Relaxed structures from a DFT study of gaseous CoCp(OH2); name: aqua(cyclopentadienyl)cobalt

They can include metastable forms and fragments. An ion may have rearranged or come apart. Learned potentials proposed many of the starting structures.

The neutral form of CoCp(OH2) (5 C, 1 Co, 7 H and 1 O atoms, triplet), relaxed in ωB97X-D3(BJ):
14
pbc="F F F"
Co -0.009 -0.683 0.567
C 0.066 1.397 -0.009
C -0.702 0.675 -0.973
C 0.134 -0.333 -1.538
C 1.424 -0.237 -0.928
C 1.376 0.833 0.02
H -0.276 2.252 0.576
H -1.737 0.879 -1.254
H -0.153 -1.037 -2.32
H 2.299 -0.839 -1.175
H 2.208 1.18 0.635
O -1.259 -1.572 1.966
H -2.154 -1.426 1.63
H -1.217 -1.09 2.803

The cation of CoCp(OH2) (5 C, 1 Co, 7 H and 1 O atoms, charge +1, quartet), relaxed in ωB97X-D3(BJ):
14
pbc="F F F"
Co 0.101 -0.82 0.375
C -0.563 0.946 1.32
C 0.745 1.19 0.792
C 0.673 1.082 -0.629
C -0.67 0.769 -0.982
C -1.436 0.682 0.217
H -0.851 0.995 2.371
H 1.635 1.441 1.371
H 1.505 1.215 -1.322
H -1.049 0.62 -1.994
H -2.505 0.475 0.281
O 0.694 -2.543 -0.43
H 0.942 -2.641 -1.361
H 0.779 -3.411 -0.009

The anion of CoCp(OH2) (5 C, 1 Co, 7 H and 1 O atoms, charge -1, doublet), relaxed in ωB97X-D3(BJ):
14
pbc="F F F"
Co -0.497 -0.648 0.596
C 0.053 1.478 -0.017
C -0.674 0.835 -1.055
C 0.071 -0.32 -1.446
C 1.289 -0.347 -0.696
C 1.26 0.754 0.2
H -0.277 2.35 0.551
H -1.646 1.136 -1.447
H -0.22 -1.036 -2.214
H 2.072 -1.103 -0.77
H 2.008 0.98 0.962
O -0.878 -0.657 2.4
H -1.188 -1.965 0.339
H -1.372 -1.457 2.598

The neutral form of Co(OH2) (1 Co, 2 H and 1 O atoms, quartet), relaxed in ωB97X-D3(BJ):
4
pbc="F F F"
Co 0.438 -0.875 1.509
O 0.139 0.336 -0.248
H 0.153 -0.218 -1.04
H -0.73 0.757 -0.22

The anion of Co(OH2) (1 Co, 2 H and 1 O atoms, charge -1, triplet), relaxed in ωB97X-D3(BJ):
4
pbc="F F F"
Co 0.702 -0.887 1.908
O -0.376 0.463 -0.99
H 0.221 -0.286 -0.85
H -0.546 0.71 -0.068
